Relaxed crystal structures

La2Ni4ZnGe3 (P-4m2), relaxed in r2SCAN:
{"group": "P-4m2", "cell": {"a": 4.198, "c": 9.665}, "sites": [["La", "2g", 0, 0.5, 0.2477], ["Ni", "1a", 0, 0, 0], ["Ni", "1b", 0.5, 0.5, 0], ["Ni", "2g", 0, 0.5, 0.6258], ["Zn", "1c", 0.5, 0.5, 0.5], ["Ge", "1d", 0, 0, 0.5], ["Ge", "2g", 0, 0.5, 0.876]]}

La2Ni4ZnGe3 (P4mm), relaxed in r2SCAN:
{"group": "P4mm", "cell": {"a": 4.176, "c": 9.951}, "sites": [["La", "1a", 0, 0, 0], ["La", "1b", 0.5, 0.5, 0.4991], ["Ni", "2c", 0.5, 0, 0.2498], ["Ni", "2c", 0.5, 0, 0.7548], ["Ge", "1a", 0, 0, 0.3638], ["Zn", "1a", 0, 0, 0.6324], ["Ge", "1b", 0.5, 0.5, 0.8638], ["Ge", "1b", 0.5, 0.5, 0.136]]}

YNiOs (Imma), relaxed in r2SCAN:
{"group": "Imma", "cell": {"a": 5.021, "b": 5.219, "c": 7.6}, "sites": [["Y", "4e", 0, 0.25, 0.6209], ["Ni", "4a", 0, 0, 0], ["Os", "4c", 0.25, 0.25, 0.25]]}
